Relaxed structures: Ima2 Ca2Ga2O5(010) on F-43m ZnS(110)

1 cell of Ca2Ga2O5(010) on 4 of ZnS(110), with [001] along [001]; the film is strained by +4.2% and +0.5% in the plane and −2.0% along its normal. The learned potential PET-MAD placed the film on the substrate, for up to three pairs of terminations. DFT then relaxed up to 6 Å on each side of the interface, with the rest of the substrate held and the rest of the film rigid, and the same atoms of each slab alone.

The strained slab of Ima2 Ca2Ga2O5(010) alone (28 Ca, 28 Ga and 70 O atoms), relaxed in r2SCAN+rVV10:
126
Lattice="0 5.3705 0 -15.19 0 0 0 0 32" pbc="T T F"
O -5.72 3.749 6.783
O -13.25 3.811 6.794
O -9.441 3.255 7.259
O -3.584 0.276 7.547
O -0.284 0.312 7.558
Ca -4.047 2.624 7.728
Ga -9.379 4.975 7.683
Ca -14.931 2.632 7.755
Ca -11.502 2.609 7.811
Ca -7.401 2.591 7.846
Ga -13.618 5.192 7.878
Ga -5.521 5.175 7.881
O -7.737 0.24 8.071
O -10.919 0.352 8.154
Ga -1.937 5.173 8.182
O -1.896 3.28 8.448
O -13.345 1.411 8.891
O -5.562 1.418 8.983
O -13.602 4.136 9.427
O -5.436 4.13 9.428
O -1.916 0.531 9.92
Ga -1.905 2.419 10.171
O -11.16 2.876 10.18
O -7.85 2.854 10.182
Ca -11.646 5.335 10.321
Ca -7.311 5.308 10.399
Ga -13.218 2.694 10.541
Ga -5.737 2.673 10.539
Ca -14.981 0.028 10.725
Ca -4.025 5.362 10.708
Ga -9.502 2.433 10.887
O -0.244 2.68 10.878
O -3.543 2.751 10.898
O -9.494 0.549 11.184
O -13.103 1.247 11.767
O -5.869 1.256 11.799
O -13.11 3.925 12.026
O -5.901 3.931 12.017
O -9.498 3.213 12.619
O -3.547 0.115 12.912
O -0.247 0.133 12.918
Ga -9.493 5.097 12.905
Ca -14.93 2.618 13.148
Ca -4.06 2.6 13.148
Ga -13.296 5.352 13.268
Ga -5.698 5.351 13.267
Ca -11.655 2.599 13.385
Ca -7.335 2.615 13.385
O -11.141 0.117 13.62
O -7.844 0.136 13.614
Ga -1.897 5.098 13.629
O -1.903 3.214 13.914
O -13.484 1.313 14.648
O -5.515 1.32 14.643
O -13.484 3.998 14.613
O -5.518 4.005 14.617
O -1.903 0.528 15.348
Ga -1.898 2.412 15.633
O -11.142 2.801 15.641
O -7.843 2.818 15.647
Ca -11.655 5.285 15.877
Ca -7.335 5.303 15.876
Ga -13.293 2.666 15.995
Ga -5.701 2.667 15.996
Ca -14.93 5.301 16.114
Ca -4.06 5.284 16.113
O -3.546 2.802 16.348
O -0.249 2.821 16.343
Ga -9.492 2.413 16.357
O -9.498 0.528 16.643
O -13.113 1.319 17.346
O -5.889 1.313 17.341
O -13.11 4.005 17.372
O -5.889 3.999 17.376
O -9.498 3.213 18.076
O -3.547 0.115 18.369
O -0.247 0.133 18.375
Ga -9.493 5.097 18.362
Ca -14.93 2.618 18.605
Ca -4.06 2.6 18.605
Ga -13.296 5.352 18.725
Ga -5.698 5.351 18.724
Ca -11.655 2.599 18.842
Ca -7.335 2.615 18.842
O -11.141 0.117 19.077
O -7.844 0.136 19.072
Ga -1.897 5.098 19.086
O -1.903 3.214 19.371
O -13.484 1.313 20.105
O -5.515 1.32 20.1
O -13.484 3.998 20.07
O -5.518 4.005 20.074
O -1.904 0.539 20.815
Ga -1.902 2.425 21.107
O -11.146 2.68 21.09
O -7.849 2.686 21.094
Ca -11.625 5.36 21.279
Ca -7.369 5.364 21.279
Ga -13.345 2.663 21.452
Ga -5.653 2.666 21.453
Ca -14.915 5.319 21.645
Ca -4.082 5.318 21.644
Ga -9.498 2.397 21.813
O -3.566 2.844 21.81
O -0.237 2.841 21.809
O -9.498 0.507 22.078
O -12.964 4.065 22.613
O -6.03 4.068 22.614
O -13.183 1.352 23.003
O -5.814 1.354 23
O -9.5 3.263 23.542
Ga -9.497 5.152 23.816
O -3.501 0.278 23.886
O -0.311 0.28 23.884
Ga -13.013 5.153 24.129
Ga -5.977 5.154 24.13
Ca -15.036 2.583 24.161
Ca -11.652 2.599 24.235
Ca -7.344 2.6 24.234
Ca -3.961 2.582 24.165
Ga -1.905 4.957 24.308
O -11.139 0.291 24.472
O -7.855 0.29 24.471
O -1.904 3.227 24.716
O -13.32 3.754 25.23
O -5.676 3.752 25.23

The interface (28 Ca, 28 Ga, 70 O, 40 S and 40 Zn atoms), relaxed in r2SCAN+rVV10:
206
Lattice="0 5.3705 0 -15.19 0 0 0 0 50.4" pbc="T T F"
S -11.394 4.121 6.523
S -7.597 4.121 6.523
S -3.799 4.121 6.523
S -0.002 4.121 6.523
Zn -13.294 3.067 7.088
Zn -9.497 3.067 7.088
Zn -5.699 3.067 7.088
Zn -1.902 3.067 7.088
Zn -15.188 5.366 8.463
Zn -11.391 5.366 8.463
Zn -7.593 5.366 8.463
Zn -3.796 5.366 8.463
S -13.29 1.343 8.565
S -9.493 1.343 8.565
S -5.695 1.343 8.565
S -1.898 1.343 8.565
S -11.391 4.047 10.422
S -7.594 4.047 10.422
S -3.796 4.047 10.422
S 0.001 4.047 10.422
Zn -13.29 2.696 10.471
Zn -9.493 2.696 10.471
Zn -5.695 2.696 10.471
Zn -1.898 2.696 10.471
Zn -11.393 0 12.342
Zn -7.595 0 12.342
Zn -3.798 0 12.342
Zn 0 0 12.342
S -13.291 1.343 12.342
S -9.494 1.343 12.342
S -5.696 1.343 12.342
S -1.899 1.343 12.342
Zn -13.291 2.685 14.241
Zn -9.494 2.685 14.241
Zn -5.696 2.685 14.241
Zn -1.899 2.685 14.241
S -11.393 4.028 14.241
S -7.595 4.028 14.241
S -3.798 4.028 14.241
S 0 4.028 14.241
Zn -11.393 0 16.139
Zn -7.595 0 16.139
Zn -3.798 0 16.139
Zn 0 0 16.139
S -13.291 1.343 16.139
S -9.494 1.343 16.139
S -5.696 1.343 16.139
S -1.899 1.343 16.139
Zn -13.291 2.685 18.038
Zn -9.494 2.685 18.038
Zn -5.696 2.685 18.038
Zn -1.899 2.685 18.038
S -11.393 4.028 18.038
S -7.595 4.028 18.038
S -3.798 4.028 18.038
S 0 4.028 18.038
Zn -11.379 0.018 19.923
Zn -3.796 0.037 19.899
S -5.713 1.337 19.92
Zn -15.185 5.362 19.917
S -13.297 1.347 19.953
S -9.487 1.358 19.951
S -1.881 1.352 19.954
Zn -7.614 5.353 19.957
S -3.803 4.008 21.738
Zn -5.727 2.701 21.803
S -11.366 4.009 21.782
S -0.005 4 21.838
Zn -9.475 2.637 21.919
Zn -13.234 2.683 21.881
Zn -1.945 2.668 21.891
S -7.611 4.05 21.883
Zn -15.181 0.386 23.259
Zn -11.431 5.333 23.646
Zn -3.859 5.357 23.561
Zn -7.528 0.103 23.738
S -5.638 1.45 23.709
S -9.524 1.346 23.832
S -1.96 1.35 23.835
S -13.278 1.422 23.825
O -11.645 4.232 25.236
O -3.931 4.31 25.217
O -7.175 4.652 25.475
Ca -5.753 3.039 25.977
Ca -9.843 2.959 26.163
O -0.241 2.405 26.372
Ca -13.324 3.027 26.404
Ca -2.308 2.966 26.415
Ga -0.236 0.651 26.516
Ga -11.517 0.03 26.632
Ga -3.721 0.072 26.596
Ga -7.91 0.237 26.803
O -9.657 5.191 26.847
O -13.915 5.195 26.881
O -1.84 5.261 26.946
O -7.684 2.071 26.999
O -11.573 1.725 27.331
O -4.222 1.671 27.284
O -4.247 4.266 27.958
O -11.705 4.237 28.08
O -7.594 4.764 28.48
Ga -7.723 2.887 28.705
O -1.985 2.585 28.82
O -13.779 2.431 28.882
Ca -13.335 0.016 29.123
Ga -11.766 2.658 29.092
Ga -4.047 2.69 29.068
Ca -9.895 5.279 29.242
Ca -2.372 5.286 29.227
Ca -5.672 0.087 29.331
O -9.391 2.576 29.404
Ga -0.267 2.858 29.45
O -6.081 2.448 29.453
O -0.25 4.736 29.802
O -11.714 1.206 30.361
O -3.852 1.254 30.41
O -11.808 3.862 30.613
O -3.85 3.926 30.555
O -0.237 2.079 31.199
Ga -0.232 0.195 31.485
O -9.476 5.177 31.492
O -6.177 5.159 31.498
Ca -9.99 2.692 31.728
Ca -5.669 2.674 31.728
Ga -11.627 5.311 31.846
Ga -4.035 5.311 31.848
Ca -13.265 2.677 31.965
Ca -2.395 2.693 31.965
Ga -7.827 0.194 32.209
O -13.773 5.157 32.194
O -1.88 5.175 32.2
O -7.832 2.079 32.494
O -11.447 1.287 33.197
O -4.224 1.294 33.193
O -11.444 3.972 33.223
O -4.223 3.979 33.228
O -7.832 4.764 33.928
O -13.772 2.474 34.227
O -1.881 2.491 34.221
Ga -7.827 2.88 34.213
Ca -2.395 0.007 34.457
Ca -13.264 5.359 34.456
Ga -11.63 2.626 34.576
Ga -4.032 2.626 34.575
Ca -9.99 0.008 34.693
Ca -5.67 5.362 34.694
O -9.475 2.49 34.928
O -6.178 2.471 34.923
Ga -0.232 2.879 34.937
O -0.237 4.764 35.223
O -11.819 3.979 35.921
O -3.852 3.973 35.926
O -11.818 1.293 35.956
O -3.849 1.287 35.952
O -0.237 2.079 36.656
Ga -0.232 0.195 36.942
O -9.476 5.177 36.949
O -6.177 5.159 36.955
Ca -9.99 2.692 37.185
Ca -5.669 2.674 37.185
Ga -11.627 5.311 37.303
Ga -4.035 5.311 37.305
Ca -13.265 2.677 37.422
Ca -2.395 2.693 37.422
Ga -7.827 0.194 37.666
O -13.773 5.157 37.651
O -1.88 5.175 37.657
O -7.832 2.079 37.951
O -4.224 1.294 38.65
O -11.447 1.287 38.654
O -11.444 3.972 38.68
O -4.223 3.979 38.685
O -7.833 4.772 39.377
O -13.788 2.41 39.689
O -1.872 2.414 39.686
Ga -7.832 2.893 39.667
Ca -13.301 0.033 39.866
Ca -2.363 0.039 39.87
Ga -11.562 2.629 40.049
Ga -4.106 2.631 40.048
Ca -9.999 5.358 40.155
Ca -5.665 5.357 40.156
O -9.5 2.501 40.354
O -6.162 2.503 40.355
Ga -0.236 2.909 40.368
O -0.236 4.802 40.588
O -11.918 4.07 41.181
O -3.745 4.067 41.183
O -11.694 1.426 41.717
O -3.972 1.422 41.712
O -0.237 2.224 42.133
Ga -0.236 0.318 42.289
O -9.39 5.09 42.314
O -6.27 5.089 42.318
Ca -9.865 2.885 42.733
Ca -5.796 2.885 42.733
Ga -11.848 5.205 42.699
Ga -3.816 5.203 42.699
Ga -7.831 0.441 42.773
Ca -13.261 2.788 42.866
Ca -2.402 2.786 42.862
O -13.783 5.33 42.963
O -1.882 5.333 42.957
O -7.83 2.121 43.337
O -11.563 3.871 43.873
O -4.098 3.869 43.875

The strained slab of Ima2 Ca2Ga2O5(010) alone (28 Ca, 28 Ga and 70 O atoms), relaxed in r2SCAN+rVV10:
126
Lattice="0 5.3705 0 -15.19 0 0 0 0 32" pbc="T T F"
O -3.928 3.918 6.712
O -11.621 3.812 6.756
O -0.243 2.111 7.249
Ca -5.647 2.856 7.65
O -6.167 5.281 7.624
O -9.497 0.189 7.662
Ga -0.264 0.433 7.807
Ca -10.005 2.628 7.798
Ca -13.401 2.858 7.825
Ca -2.263 2.889 7.864
Ga -11.364 5.167 7.899
Ga -4.192 5.245 7.894
O -13.914 5.038 8.245
Ga -7.793 0.347 8.274
O -1.85 5.133 8.261
O -7.764 2.259 8.425
O -4.109 1.506 8.801
O -11.661 1.395 8.859
O -11.324 4.073 9.446
O -4.268 4.149 9.445
O -7.826 4.825 9.966
O -13.764 2.518 10.22
O -1.9 2.514 10.221
Ga -7.795 2.934 10.186
Ca -13.257 5.337 10.394
Ga -11.755 2.629 10.541
Ga -3.99 2.647 10.525
Ca -2.396 5.342 10.457
Ca -9.928 0.058 10.715
Ca -5.714 0.053 10.711
O -9.415 2.402 10.864
O -6.159 2.449 10.876
Ga -0.24 2.893 10.916
O -0.228 4.77 11.196
O -11.783 1.218 11.819
O -3.881 1.222 11.814
O -11.829 3.889 11.997
O -3.826 3.893 12.001
O -0.236 2.067 12.621
Ga -0.231 0.183 12.906
O -6.176 5.147 12.92
O -9.475 5.165 12.914
Ca -5.668 2.662 13.149
Ca -9.988 2.68 13.15
Ga -11.626 5.3 13.268
Ga -4.034 5.299 13.269
Ca -13.263 2.665 13.387
Ca -2.393 2.681 13.386
Ga -7.825 0.182 13.63
O -13.772 5.145 13.616
O -1.879 5.163 13.621
O -7.831 2.067 13.916
O -11.446 1.276 14.619
O -4.223 1.282 14.614
O -11.443 3.96 14.645
O -4.222 3.967 14.649
O -7.831 4.753 15.35
O -13.771 2.462 15.648
O -1.88 2.48 15.643
Ga -7.826 2.868 15.635
Ca -13.263 5.348 15.878
Ca -2.393 5.366 15.879
Ga -11.629 2.614 15.998
Ga -4.031 2.614 15.997
Ca -9.988 5.366 16.115
Ca -5.668 5.35 16.116
O -9.474 2.478 16.35
O -6.177 2.459 16.345
Ga -0.231 2.868 16.359
O -0.236 4.752 16.644
O -11.818 3.967 17.343
O -3.851 3.961 17.347
O -11.817 1.282 17.378
O -3.848 1.275 17.374
O -0.236 2.067 18.078
Ga -0.231 0.183 18.363
O -6.176 5.147 18.377
O -9.475 5.165 18.371
Ca -9.988 2.68 18.607
Ca -5.668 2.662 18.607
Ga -11.626 5.3 18.725
Ga -4.034 5.299 18.726
Ca -13.263 2.665 18.844
Ca -2.393 2.681 18.843
Ga -7.825 0.182 19.087
O -13.772 5.145 19.073
O -1.879 5.163 19.078
O -7.831 2.067 19.373
O -11.446 1.276 20.076
O -4.223 1.282 20.071
O -11.443 3.96 20.102
O -4.222 3.967 20.106
O -7.832 4.76 20.799
O -13.786 2.398 21.111
O -1.871 2.402 21.108
Ga -7.83 2.882 21.089
Ca -13.3 0.021 21.288
Ca -2.362 0.027 21.291
Ga -11.56 2.617 21.471
Ga -4.105 2.619 21.47
Ca -9.998 5.346 21.577
Ca -5.664 5.346 21.578
O -9.499 2.489 21.776
O -6.161 2.491 21.777
Ga -0.234 2.897 21.79
O -0.235 4.79 22.009
O -11.917 4.058 22.603
O -3.744 4.055 22.605
O -11.693 1.414 23.139
O -3.971 1.41 23.134
O -0.235 2.212 23.555
Ga -0.235 0.306 23.71
O -9.389 5.078 23.736
O -6.269 5.077 23.739
Ga -11.847 5.193 24.121
Ga -3.814 5.191 24.121
Ga -7.83 0.429 24.195
Ca -9.864 2.874 24.155
Ca -5.795 2.873 24.155
Ca -13.26 2.776 24.288
Ca -2.4 2.774 24.284
O -13.782 5.319 24.385
O -1.881 5.321 24.378
O -7.829 2.109 24.759
O -11.562 3.859 25.294
O -4.097 3.857 25.297

The interface (28 Ca, 28 Ga, 70 O, 40 S and 40 Zn atoms), relaxed in r2SCAN+rVV10:
206
Lattice="0 5.3705 0 -15.19 0 0 0 0 51.2" pbc="T T F"
S -11.394 4.121 6.786
S -7.597 4.121 6.786
S -3.799 4.121 6.786
S -0.002 4.121 6.786
Zn -13.294 3.067 7.351
Zn -9.497 3.067 7.351
Zn -5.699 3.067 7.351
Zn -1.902 3.067 7.351
Zn -15.188 5.366 8.726
Zn -11.391 5.366 8.726
Zn -7.593 5.366 8.726
Zn -3.796 5.366 8.726
S -13.29 1.343 8.828
S -9.493 1.343 8.828
S -5.695 1.343 8.828
S -1.898 1.343 8.828
Zn -13.29 2.696 10.734
Zn -9.493 2.696 10.734
Zn -5.695 2.696 10.734
Zn -1.898 2.696 10.734
S -11.391 4.047 10.685
S -7.594 4.047 10.685
S -3.796 4.047 10.685
S 0.001 4.047 10.685
Zn -11.393 0 12.605
Zn -7.595 0 12.605
Zn -3.798 0 12.605
Zn 0 0 12.605
S -13.291 1.343 12.605
S -9.494 1.343 12.605
S -5.696 1.343 12.605
S -1.899 1.343 12.605
Zn -13.291 2.685 14.503
Zn -9.494 2.685 14.503
Zn -5.696 2.685 14.503
Zn -1.899 2.685 14.503
S -11.393 4.028 14.503
S -7.595 4.028 14.503
S -3.798 4.028 14.503
S 0 4.028 14.503
Zn -11.393 0 16.402
Zn -7.595 0 16.402
Zn -3.798 0 16.402
Zn 0 0 16.402
S -13.291 1.343 16.402
S -9.494 1.343 16.402
S -5.696 1.343 16.402
S -1.899 1.343 16.402
Zn -13.291 2.685 18.301
Zn -9.494 2.685 18.301
Zn -5.696 2.685 18.301
Zn -1.899 2.685 18.301
S -11.393 4.028 18.301
S -7.595 4.028 18.301
S -3.798 4.028 18.301
S 0 4.028 18.301
Zn -11.413 0.014 20.165
Zn -7.6 0.022 20.204
Zn -3.784 0.014 20.168
S -13.303 1.342 20.214
S -1.885 1.329 20.197
S -9.5 1.363 20.197
S -5.694 1.365 20.205
Zn -15.18 5.345 20.214
Zn -9.486 2.798 22.044
Zn -5.722 2.807 22.043
S -11.471 3.998 22.041
S -15.183 3.945 22.079
S -3.729 3.996 22.053
Zn -13.353 2.558 22.222
Zn -1.828 2.576 22.167
S -7.6 4.156 22.191
Zn -11.428 0.335 23.508
Zn -3.755 0.315 23.545
Zn -7.636 0.384 23.935
S -5.582 1.541 23.946
S -9.624 1.56 23.945
S -13.382 1.225 24.143
S -1.776 1.221 24.058
Zn -15.109 5.003 24.11
O -15.042 3.832 25.671
O -7.734 0.56 25.872
Ca -1.671 2.478 26.55
O -11.431 2.862 26.559
Ca -5.863 1.877 26.716
O -2.113 4.798 26.828
O -5.39 4.903 26.807
Ca -9.428 1.929 26.905
Ca -13.481 2.215 26.915
Ga -11.537 4.557 27.026
Ga -0.121 4.924 27.109
Ga -7.265 4.8 27.153
O -13.156 5.251 27.398
Ga -3.762 4.516 27.473
O -3.792 2.599 27.57
O -10.011 5.254 27.553
O -0.27 1.212 27.93
O -7.505 3.146 27.871
O -0.117 3.759 28.539
O -7.347 0.572 28.617
O -3.784 5.364 29.166
Ga -3.769 1.886 29.314
O -13.035 2.393 29.337
O -9.692 2.344 29.376
Ga -7.676 2.134 29.644
Ga -0.013 2.218 29.62
Ca -9.262 4.844 29.615
Ca -13.519 4.769 29.662
Ca -5.867 4.732 29.899
Ca -1.667 4.822 29.853
Ga -11.384 1.953 30.008
O -2.133 2.334 30.03
O -5.402 2.367 30.017
O -11.395 0.081 30.355
O -15.034 0.773 30.881
O -7.718 3.584 30.939
O -7.795 0.927 31.145
O -15.012 3.448 31.157
O -11.396 2.742 31.755
Ga -11.391 4.627 32.04
O -5.445 5.016 32.047
O -2.146 5.033 32.053
Ca -5.959 2.129 32.283
Ca -1.638 2.148 32.283
Ga -7.596 4.881 32.402
Ga -0.004 4.881 32.403
Ca -13.554 2.129 32.52
Ca -9.234 2.145 32.52
O -9.742 5.036 32.75
Ga -3.796 4.628 32.764
O -13.039 5.017 32.755
O -3.801 2.743 33.049
O -0.193 3.528 33.748
O -7.413 0.85 33.779
O -0.192 0.843 33.783
O -7.416 3.534 33.752
O -3.801 0.057 34.483
Ga -3.796 1.942 34.768
O -13.04 2.33 34.776
O -9.741 2.348 34.782
Ca -13.554 4.815 35.012
Ca -9.233 4.833 35.011
Ga -7.599 2.196 35.131
Ga -0.001 2.196 35.13
Ca -5.959 4.814 35.248
Ca -1.639 4.83 35.249
Ga -11.391 1.942 35.492
O -5.444 2.332 35.483
O -2.147 2.35 35.478
O -11.396 0.058 35.778
O -15.011 0.849 36.481
O -7.788 0.843 36.476
O -15.008 3.535 36.507
O -7.787 3.528 36.511
O -11.396 2.742 37.211
Ga -11.391 4.627 37.497
O -5.445 5.016 37.504
O -2.146 5.033 37.51
Ca -5.959 2.129 37.74
Ca -1.638 2.148 37.74
Ga -7.596 4.881 37.859
Ga -0.004 4.881 37.86
Ca -13.554 2.129 37.977
Ca -9.234 2.145 37.977
Ga -3.796 4.628 38.221
O -13.039 5.017 38.212
O -9.742 5.036 38.207
O -3.801 2.743 38.506
O -7.413 0.85 39.236
O -0.192 0.843 39.24
O -7.416 3.534 39.209
O -0.193 3.528 39.205
O -3.822 0.064 39.937
Ga -3.803 1.943 40.235
O -9.738 2.165 40.203
O -12.992 2.471 40.246
Ca -13.518 4.801 40.413
Ca -9.27 4.93 40.432
Ga -7.627 2.182 40.589
Ga -0.12 2.211 40.584
Ca -6.014 4.823 40.731
Ca -1.663 4.853 40.792
O -2.112 2.337 40.912
Ga -11.391 1.932 40.953
O -5.429 2.387 40.972
O -11.433 0.044 41.238
O -7.945 3.593 41.738
O -14.796 0.868 41.757
O -7.742 0.873 42.083
O -0.03 3.562 42.284
O -11.303 2.693 42.688
O -2.501 5.291 42.842
Ga -11.312 4.586 42.938
O -5.614 5.091 43.075
Ca -1.8 2.014 43.312
Ca -5.872 2.068 43.286
Ga -7.762 4.634 43.263
Ga -14.828 5.119 43.281
Ca -9.212 2.065 43.428
Ca -13.563 2.315 43.384
Ga -3.954 4.468 43.424
O -13.009 4.674 43.628
O -9.697 5.124 43.612
O -3.825 2.774 43.913
O -0.011 1.093 44.405
O -7.538 3.204 44.365

The strained slab of Ima2 Ca2Ga2O5(010) alone (28 Ca, 28 Ga and 70 O atoms), relaxed in r2SCAN+rVV10:
126
Lattice="0 5.3705 0 -15.19 0 0 0 0 32" pbc="T T F"
O -7.593 1.086 6.742
O -15.118 3.227 6.778
O -11.425 2.779 7.216
O -2.093 5.101 7.516
Ca -1.617 2.067 7.627
O -5.424 4.684 7.574
Ga -11.54 4.472 7.708
Ca -9.397 2.026 7.801
Ca -5.969 2.293 7.787
Ca -13.462 2.075 7.853
Ga -0.144 4.652 7.881
Ga -7.261 5.1 7.853
O -13.194 5.098 8.07
Ga -3.706 4.581 8.191
O -10.071 5.284 8.259
O -3.684 2.682 8.423
O -7.655 3.52 8.788
O -0.148 0.925 8.982
O -7.266 0.808 9.416
O -0.287 3.65 9.438
O -3.808 0.038 9.892
Ga -3.766 1.925 10.156
O -9.715 2.328 10.21
O -13.013 2.397 10.157
Ca -9.252 4.863 10.324
Ca -13.587 4.796 10.417
Ga -7.741 2.201 10.545
Ga -0.027 2.185 10.533
Ca -5.895 4.793 10.705
Ca -1.667 4.938 10.698
O -5.377 2.457 10.84
Ga -11.396 1.941 10.893
O -2.12 2.178 10.913
O -11.406 0.063 11.184
O -14.991 0.782 11.799
O -7.753 3.621 11.791
O -7.786 0.936 11.987
O -14.999 3.456 12.013
O -11.397 2.747 12.614
Ga -11.392 4.632 12.899
O -5.446 5.021 12.907
O -2.147 5.038 12.913
Ca -5.959 2.134 13.143
Ca -1.639 2.153 13.143
Ga -7.597 4.886 13.261
Ga -0.005 4.886 13.262
Ca -13.554 2.134 13.379
Ca -9.234 2.15 13.38
Ga -3.796 4.633 13.623
O -13.04 5.022 13.614
O -9.743 5.041 13.609
O -3.802 2.748 13.909
O -0.193 0.848 14.642
O -7.414 0.855 14.638
O -7.417 3.539 14.612
O -0.193 3.533 14.607
O -3.802 0.062 15.342
Ga -3.797 1.947 15.628
O -13.041 2.335 15.636
O -9.742 2.353 15.641
Ca -13.554 4.82 15.871
Ca -9.234 4.838 15.871
Ga -7.6 2.201 15.991
Ga -0.002 2.201 15.99
Ca -5.959 4.819 16.108
Ca -1.639 4.835 16.109
O -5.445 2.337 16.343
O -2.148 2.355 16.338
Ga -11.391 1.947 16.352
O -11.397 0.063 16.637
O -7.788 0.848 17.336
O -15.011 0.854 17.34
O -15.009 3.54 17.367
O -7.788 3.533 17.371
O -11.397 2.747 18.071
Ga -11.392 4.632 18.356
O -5.446 5.021 18.364
O -2.147 5.038 18.37
Ca -5.959 2.134 18.6
Ca -1.639 2.153 18.599
Ga -7.597 4.886 18.718
Ga -0.005 4.886 18.719
Ca -13.554 2.134 18.836
Ca -9.234 2.15 18.837
Ga -3.796 4.633 19.08
O -13.04 5.022 19.071
O -9.743 5.041 19.066
O -3.802 2.748 19.366
O -0.193 0.848 20.099
O -7.414 0.855 20.095
O -7.417 3.539 20.069
O -0.193 3.533 20.064
O -3.822 0.069 20.796
Ga -3.803 1.948 21.095
O -9.738 2.17 21.062
O -12.993 2.476 21.106
Ca -13.518 4.806 21.273
Ca -9.271 4.935 21.291
Ga -7.628 2.187 21.448
Ga -0.12 2.216 21.444
Ca -6.015 4.828 21.591
Ca -1.664 4.858 21.652
Ga -11.392 1.937 21.812
O -2.113 2.342 21.772
O -5.429 2.392 21.831
O -11.434 0.049 22.098
O -14.796 0.873 22.616
O -7.946 3.598 22.597
O -7.743 0.878 22.942
O -0.031 3.567 23.144
O -11.304 2.698 23.547
O -2.502 5.296 23.701
Ga -11.312 4.591 23.797
O -5.615 5.096 23.935
Ca -5.872 2.073 24.146
Ga -7.762 4.639 24.123
Ga -14.829 5.124 24.141
Ca -1.801 2.019 24.172
Ca -13.564 2.32 24.244
Ca -9.213 2.07 24.288
Ga -3.954 4.473 24.284
O -13.01 4.679 24.488
O -9.698 5.129 24.471
O -3.826 2.779 24.773
O -7.539 3.209 25.225
O -0.012 1.099 25.265
